Relaxed surfaces of YLiAlB6 (Pmma)

Miller indices refer to the conventional cell with roughly a = 6.0 Å, b = 3.5 Å, c = 8.4 Å. A slab's termination, or an adsorbate's site, needn't be the most stable one. Unless it was free, the lattice is the bulk crystal's, which may come from another functional.

A (012) slab (8 Al, 48 B, 8 Li and 8 Y atoms), relaxed in r2SCAN:
72
Lattice="6.0098 0 0 0 10.8578 0 0 0 25.9676" pbc="T T F"
Li 3.138 10.648 7.724
B 3.282 8.447 8.081
B 0.225 8.981 8.22
B 1.766 8.99 8.24
Y 1.537 6.369 8.406
B 4.664 9.261 8.473
B 0.658 3.904 8.707
B 2.289 3.872 8.697
Al 4.457 6.901 8.931
Al 1.456 1.843 9.165
B 3.537 4.869 9.337
B 5.404 4.892 9.288
B 1.43 10.381 9.312
Y 4.472 2.43 9.533
B 4.473 10.622 9.565
B 0.032 0.306 10.004
B 2.899 0.27 10.01
Li 3.004 8.67 10.373
B 3.042 6.209 10.546
B 5.915 6.246 10.507
Li 5.952 8.598 10.453
B 1.475 6.816 10.986
B 0.525 1.593 11.225
B 2.409 1.59 11.209
Y 1.462 4.155 11.165
B 4.474 6.957 11.167
Al 4.467 4.719 11.553
Al 1.463 10.401 11.735
B 3.524 2.659 12.082
B 5.424 2.665 12.079
B 1.471 8.13 12.09
Y 4.475 0.136 12.194
B 4.473 8.294 12.252
B 0.04 8.89 12.728
B 2.894 8.875 12.733
Li 2.969 6.438 12.98
Li 5.974 6.443 12.988
B 3.045 3.992 13.24
B 5.899 4.006 13.234
B 1.468 4.587 13.716
Y 1.47 1.888 13.773
B 4.475 4.752 13.877
B 0.519 10.223 13.886
B 2.419 10.216 13.889
Al 4.468 2.48 14.233
Al 1.462 8.163 14.414
B 3.53 0.431 14.743
B 5.414 0.433 14.758
B 1.469 5.925 14.801
Y 4.466 8.727 14.803
B 4.48 6.066 14.981
B 0.037 6.673 15.422
Li 2.947 4.284 15.515
B 2.91 6.636 15.461
Li 6.009 4.212 15.595
B 3.037 1.717 15.963
B 5.903 1.754 15.958
B 1.469 2.26 16.402
Y 1.467 10.451 16.435
B 0.532 8.012 16.631
B 4.435 2.501 16.655
B 2.399 7.99 16.679
Al 4.461 0.181 16.803
Al 1.452 5.98 17.037
B 3.663 8.978 17.261
B 5.294 9.01 17.27
B 1.659 3.621 17.495
Y 4.542 6.513 17.562
B 3.23 3.901 17.747
B 4.771 3.892 17.727
B 0.277 4.434 17.886
Li 0.133 2.234 18.244

A (012) slab (8 Al, 48 B, 8 Li and 8 Y atoms), relaxed in r2SCAN with the first 29 atoms held:
72
Lattice="6.0098 0 0 0 10.8578 0 0 0 25.7379" pbc="T T F"
B 1.502 6.794 11.028
Y 1.502 4.119 11.061
B 0.549 1.582 11.208
B 2.456 1.582 11.208
B 4.507 6.972 11.176
Al 4.507 4.715 11.555
Al 1.502 10.375 11.746
B 3.554 2.65 12.093
B 5.461 2.65 12.093
B 1.502 8.118 12.125
Y 4.507 0.113 12.24
B 4.507 8.297 12.273
B 0.073 8.878 12.754
B 2.932 8.878 12.754
Li 0 6.441 12.984
Li 3.005 6.441 12.984
B 3.078 4.004 13.214
B 5.937 4.004 13.214
Y 1.502 1.911 13.728
B 1.502 4.585 13.695
B 4.507 4.764 13.843
B 0.549 10.231 13.875
B 2.456 10.231 13.875
Al 4.507 2.507 14.222
Al 1.502 8.166 14.413
B 3.554 0.442 14.76
B 5.461 0.442 14.76
B 1.502 5.909 14.792
Y 4.507 8.762 14.906
Li 3.032 10.64 7.791
Li 5.983 10.64 7.791
B 3.05 8.475 8.127
B 5.965 8.475 8.127
B 1.502 8.987 8.267
Y 1.502 6.349 8.381
B 4.507 9.159 8.452
B 0.676 3.86 8.657
B 2.328 3.86 8.657
Al 4.507 6.928 8.866
Al 1.502 1.84 9.141
B 3.568 4.878 9.319
B 5.446 4.878 9.319
B 1.502 10.399 9.376
Y 4.507 2.428 9.527
B 4.507 10.599 9.551
B 0.06 0.275 10.032
B 2.945 0.275 10.032
Li 3.02 8.615 10.418
Li 5.995 8.615 10.418
B 3.07 6.21 10.548
B 5.944 6.21 10.548
B 4.507 6.084 14.967
B 0.069 6.661 15.436
B 2.936 6.661 15.436
Li 0.01 4.249 15.534
Li 2.995 4.249 15.534
B 3.065 1.779 15.953
B 5.95 1.779 15.953
B 1.502 2.326 16.371
Y 1.502 10.486 16.459
B 4.507 2.51 16.597
B 0.577 7.992 16.694
B 2.428 7.992 16.694
Al 4.507 0.241 16.823
Al 1.502 5.895 17.03
B 3.696 8.994 17.315
B 5.319 8.994 17.315
B 1.502 3.646 17.604
Y 4.507 6.539 17.579
B 4.507 3.858 17.773
B 0.03 4.181 17.863
B 2.975 4.181 17.863

A (010) slab (6 Al, 36 B, 6 Li and 6 Y atoms), relaxed in r2SCAN:
54
Lattice="6.0098 0 0 0 8.3626 0 0 0 25.688" pbc="T T F"
Al 1.494 2.373 7.689
Y 4.508 3.133 7.768
Li 2.982 8.284 7.923
B 1.483 0.784 9.347
B 4.515 1.001 9.262
B 0.066 1.768 9.303
B 2.937 1.766 9.299
B 2.46 3.557 9.341
B 0.546 3.554 9.359
B 3.584 4.911 9.416
B 5.437 4.921 9.423
B 4.517 7.618 9.386
B 3.069 6.681 9.473
B 5.952 6.685 9.459
B 1.508 7.4 9.463
Y 1.506 5.352 11.023
Li 3.012 0.029 11.119
Li 6.005 0.034 11.091
Al 1.504 2.266 11.088
Al 4.504 6.132 11.116
Y 4.509 3.008 11.153
B 1.503 0.741 12.826
B 4.509 0.974 12.827
B 0.078 1.732 12.833
B 2.932 1.735 12.844
B 0.557 3.488 12.838
B 2.452 3.488 12.833
B 5.937 6.628 12.844
B 3.562 4.874 12.85
B 5.457 4.875 12.855
B 3.083 6.63 12.855
B 1.504 7.389 12.861
B 4.508 7.622 12.862
Y 1.504 5.355 14.535
Al 1.499 2.23 14.572
Al 4.509 6.097 14.6
Li 0.007 8.334 14.569
Li 3 8.329 14.597
Y 4.511 3.01 14.665
B 4.513 0.963 16.225
B 0.064 1.682 16.215
B 2.947 1.678 16.229
B 1.512 0.744 16.302
B 2.432 3.441 16.265
B 0.579 3.451 16.272
B 3.551 4.809 16.329
B 5.465 4.806 16.346
B 4.488 7.579 16.341
B 3.071 6.595 16.384
B 5.942 6.597 16.389
B 1.51 7.361 16.426
Li 5.987 0.078 17.765
Y 1.503 5.23 17.92
Al 4.499 5.99 17.999

A (210) slab (10 Al, 60 B, 10 Li and 10 Y atoms), relaxed in r2SCAN with the first 28 atoms held:
90
Lattice="8.3626 0 0 0 9.1694 0 0 0 26.6475" pbc="T T F"
B 4.875 2.918 11.469
B 3.488 7.502 11.469
Li 0 0 12.189
B 0.976 2.292 12.189
B 7.619 2.292 12.189
Li 0 4.585 12.189
B 0.744 6.877 12.189
B 7.387 6.877 12.189
B 4.875 1.667 12.909
B 3.488 6.252 12.909
B 6.632 1.355 13.269
Y 3.014 3.6 13.324
Al 6.122 3.6 13.324
B 1.73 5.94 13.269
Al 2.24 8.185 13.324
Y 5.348 8.185 13.324
B 1.73 1.26 13.379
B 6.632 5.845 13.379
B 3.488 0.948 13.738
B 4.875 5.533 13.738
B 0.744 0.323 14.459
B 7.387 0.323 14.459
Li 0 2.615 14.459
B 0.976 4.908 14.459
B 7.619 4.908 14.459
Li 0 7.2 14.459
B 4.875 4.282 15.179
B 3.488 8.867 15.179
Li 0.049 6.747 7.466
B 3.359 1.012 8.467
B 4.996 5.6 8.463
B 0.04 0.451 8.608
B 6.675 0.476 8.728
B 1.707 0.665 8.68
Y 5.355 2.912 8.724
B 8.298 4.971 8.675
B 1.677 5.133 8.737
B 6.664 5.284 8.691
Al 2.39 2.929 8.802
Y 3.053 7.509 8.756
Al 5.947 7.515 8.836
B 4.867 0.292 9.084
B 3.516 4.855 9.097
B 0.969 8.735 9.835
B 0.803 4.2 9.889
B 7.385 4.196 9.884
B 7.57 8.752 9.868
Li 0.062 2.086 10.107
Li 8.294 6.643 10.172
B 3.501 3.644 10.642
B 4.864 8.228 10.659
B 1.76 3.31 10.998
B 6.608 7.903 11.018
Y 3.013 0.967 11.089
Al 6.072 0.974 11.06
B 6.633 3.184 11.058
Y 5.348 5.548 11.09
Al 2.294 5.561 11.061
B 1.728 7.766 11.06
Al 2.294 1.639 15.587
Y 5.348 1.651 15.557
B 1.76 3.89 15.649
B 6.633 4.016 15.59
Y 3.013 6.232 15.558
Al 6.072 6.225 15.588
B 6.608 8.466 15.63
B 1.728 8.604 15.588
B 3.502 3.555 16.005
B 4.864 8.141 15.989
Li 8.293 0.557 16.475
Li 0.062 5.114 16.54
B 0.804 3 16.759
B 7.386 3.004 16.763
B 0.968 7.636 16.814
B 7.57 7.619 16.781
B 3.517 2.345 17.549
B 4.867 6.907 17.564
Al 2.391 4.271 17.846
Al 5.947 8.854 17.811
B 1.677 2.066 17.91
Y 5.355 4.288 17.923
B 6.674 6.723 17.919
Y 3.053 8.861 17.891
B 6.665 1.915 17.956
B 8.298 2.228 17.972
B 1.706 6.535 17.967
B 0.039 6.748 18.04
B 4.997 1.6 18.184
B 3.358 6.188 18.18
Li 0.051 0.449 19.178

A (013) slab (10 Al, 60 B, 10 Li and 10 Y atoms), relaxed in r2SCAN:
90
Lattice="6.0098 0 0 0 13.3358 0 0 0 25.0662" pbc="T T F"
Al 1.502 9.789 7.766
B 0.674 11.778 7.796
B 2.331 11.778 7.796
B 1.502 7.603 7.856
Y 1.502 0.904 8.034
B 4.507 7.67 7.984
B 3.046 3.106 8.168
B 5.968 3.106 8.168
Li 3.081 5.417 8.233
Li 5.934 5.417 8.233
B 0.012 7.944 8.261
B 2.993 7.944 8.261
Y 4.507 10.23 8.267
B 1.502 3.533 8.358
Al 4.507 1.395 8.604
B 4.507 3.655 8.624
B 3.575 12.655 8.613
B 5.439 12.655 8.613
B 1.502 4.576 9.807
B 0.578 8.965 9.783
B 2.427 8.965 9.783
B 4.507 4.716 10.05
Al 1.502 6.813 10.015
B 3.072 0.332 10.089
B 5.943 0.332 10.089
Y 1.502 11.502 10.256
Li 3.023 2.68 10.479
Li 5.992 2.68 10.479
Y 4.507 7.319 10.548
B 0.066 5.148 10.608
B 2.939 5.148 10.608
B 1.502 0.801 10.679
Al 4.507 11.99 10.749
B 3.572 9.845 10.814
B 5.443 9.845 10.814
B 4.507 0.925 10.861
B 1.502 1.847 12.047
B 0.553 6.221 12.005
B 2.452 6.221 12.005
Al 1.502 4.104 12.132
B 4.507 1.977 12.22
B 3.079 10.895 12.238
B 5.936 10.895 12.238
Y 1.502 8.728 12.343
Li 0 0 12.533
Li 3.005 0 12.533
Y 4.507 4.608 12.723
B 0.074 2.441 12.828
B 2.931 2.441 12.828
B 1.502 11.359 12.846
Al 4.507 9.232 12.934
B 4.507 11.488 13.019
B 3.558 7.115 13.062
B 5.456 7.115 13.062
B 1.502 12.411 14.205
Al 1.502 1.345 14.317
B 0.567 3.491 14.253
B 2.438 3.491 14.253
B 4.507 12.535 14.387
Y 1.502 6.017 14.518
B 3.071 8.188 14.458
B 5.944 8.188 14.458
Li 0.018 10.656 14.587
Li 2.987 10.656 14.587
Y 4.507 1.834 14.81
B 1.502 8.62 15.016
B 0.067 13.004 14.978
B 2.938 13.004 14.978
Al 4.507 6.522 15.051
B 3.583 4.371 15.284
B 5.432 4.371 15.284
B 4.507 8.76 15.259
B 1.502 9.681 16.442
B 0.571 0.68 16.454
B 2.434 0.68 16.454
Al 1.502 11.941 16.463
B 4.507 9.803 16.708
Y 1.502 3.106 16.799
B 3.017 5.392 16.805
B 5.998 5.392 16.805
Li 0.076 7.918 16.833
Li 2.929 7.918 16.833
B 0.041 10.23 16.898
B 2.963 10.23 16.898
Y 4.507 12.432 17.032
B 1.502 5.666 17.083
B 4.507 5.733 17.21
B 3.679 1.558 17.27
B 5.336 1.558 17.27
Al 4.507 3.546 17.3

A (011) slab (8 Al, 48 B, 8 Li and 8 Y atoms), relaxed in r2SCAN with the first 26 atoms held:
72
Lattice="6.0098 0 0 0 9.0511 0 0 0 27.5054" pbc="T T F"
B 1.502 0.025 11.876
B 4.507 0.239 11.965
Y 1.502 4.941 12.038
B 0.073 0.936 12.254
B 2.932 0.936 12.254
Al 4.507 5.657 12.335
B 0.549 2.56 12.926
B 2.456 2.56 12.926
Li 0 7.726 13.191
Li 3.005 7.726 13.191
B 3.554 3.842 13.457
B 5.461 3.842 13.457
Al 1.502 0.745 14.048
B 3.078 5.465 14.129
B 5.937 5.465 14.129
Y 4.507 1.46 14.345
B 1.502 6.163 14.418
B 4.507 6.377 14.507
B 1.502 7.751 15.076
Y 1.502 3.617 15.238
B 4.507 7.966 15.164
Al 4.507 4.332 15.534
B 0.073 8.663 15.453
B 2.932 8.663 15.453
B 0.549 1.235 16.125
B 2.456 1.235 16.125
Al 1.502 3.339 7.708
B 3.044 8.431 7.887
B 5.971 8.431 7.887
B 1.502 8.795 7.887
B 4.507 0.033 7.998
Y 4.507 4.058 7.951
B 1.502 1.336 8.654
B 4.507 1.611 8.752
Y 1.502 6.315 8.822
B 0.066 2.265 9.028
B 2.939 2.265 9.028
Al 4.507 7.042 9.08
B 0.558 3.899 9.699
B 2.447 3.899 9.699
Li 3.024 0.02 10.119
Li 5.99 0.02 10.119
B 3.55 5.188 10.184
B 5.465 5.188 10.184
Al 1.502 2.088 10.852
B 3.078 6.787 10.916
B 5.936 6.787 10.916
Y 4.507 2.803 11.15
B 1.502 7.485 11.215
B 4.507 7.689 11.313
Li 0.01 6.383 16.429
Li 2.995 6.383 16.429
B 3.545 2.521 16.641
B 5.47 2.521 16.641
Al 1.502 8.472 17.258
B 3.071 4.113 17.417
B 5.944 4.113 17.417
Y 4.507 0.045 17.472
B 1.502 4.825 17.735
B 4.507 5.045 17.784
B 1.502 6.481 18.338
B 4.507 6.673 18.424
Y 1.502 2.238 18.479
Al 4.507 2.889 18.652
B 0.063 7.398 18.669
B 2.942 7.398 18.669
B 0.6 9.015 19.278
B 2.405 9.015 19.278
Li 3.008 5.302 19.393
Li 6.006 5.302 19.393
B 3.709 0.96 19.719
B 5.305 0.96 19.719

A (211) slab (10 Al, 60 B, 10 Li and 10 Y atoms), relaxed in r2SCAN:
90
Lattice="9.0511 0 0 -2.6494 8.7783 0 0 0 25.4509" pbc="T T F"
B 2.387 3.318 7.832
B 1.133 7.788 7.777
Al 3.495 1.348 7.949
B 2.483 8.551 7.888
Y 2.858 5.863 7.952
Li 0.094 4.012 8.203
B 5.183 4.633 8.285
B -0.017 1.369 8.361
B 1.423 2.075 8.386
B -1.209 5.903 8.397
B 0.241 6.558 8.402
B 3.963 3.48 8.505
Li -1.216 8.391 8.471
Y 6.319 2.176 8.629
B 6.775 4.767 8.82
Al 5.601 6.718 8.842
B 8.093 0.207 8.893
B 3.875 8.238 8.862
B 2.303 1.378 9.869
B 0.928 5.67 9.875
B 3.908 2.177 9.987
Al 2.097 3.678 10.048
B 7.549 3.912 10.209
B 3.839 6.993 10.3
Y 1.471 8.274 10.302
B 6.403 8.413 10.309
Li 0.019 2.074 10.654
B 0.039 4.433 10.683
B 2.571 5.855 10.707
Li -1.375 6.473 10.659
B 1.572 0.116 10.781
Y 4.958 4.527 10.884
Al 6.979 0.365 11.041
B 5.19 1.821 11.108
B 5.452 7.158 11.097
B 6.811 2.644 11.176
B 0.943 3.762 12.024
B 2.558 4.573 12.129
B -0.392 8.035 12.14
Al 0.737 6.04 12.215
Y 2.794 1.882 12.43
B 5.178 0.566 12.502
B 7.718 1.98 12.508
B 6.161 6.309 12.465
Li 0 0 12.725
Li -1.325 4.389 12.725
B -1.316 6.798 12.943
B 1.224 8.212 12.949
B 0.24 2.47 12.986
Y 3.608 6.897 13.021
Al 5.665 2.738 13.236
B 6.793 0.744 13.311
B 3.844 4.206 13.321
B 5.459 5.016 13.427
B -0.409 6.134 14.275
B 1.212 6.957 14.343
B 0.95 1.62 14.354
Al -0.578 8.413 14.41
Y 1.444 4.251 14.567
B 3.831 2.923 14.744
B 4.829 8.662 14.67
Li 7.777 2.305 14.792
B 6.363 4.345 14.768
Li 6.383 6.704 14.797
B -0.001 0.365 15.142
Y 4.931 0.504 15.149
B 2.563 1.785 15.151
B -1.147 4.866 15.242
Al 4.305 5.1 15.403
B 2.494 6.601 15.464
B 5.474 3.108 15.576
B 4.099 7.401 15.581
B 2.526 0.54 16.589
Al 0.801 2.06 16.609
B -0.373 4.012 16.631
B -1.692 8.571 16.557
Y 0.083 6.602 16.822
B 2.438 5.298 16.946
Li 7.618 0.387 16.98
B 6.161 2.221 17.048
B 7.611 2.875 17.054
B 4.978 6.703 17.064
B 6.418 7.409 17.089
B 1.219 4.145 17.166
Li 6.308 4.766 17.248
Y 3.543 2.915 17.499
Al 2.907 7.43 17.502
B 3.919 0.227 17.563
B 4.015 5.46 17.619
B 5.268 0.991 17.674
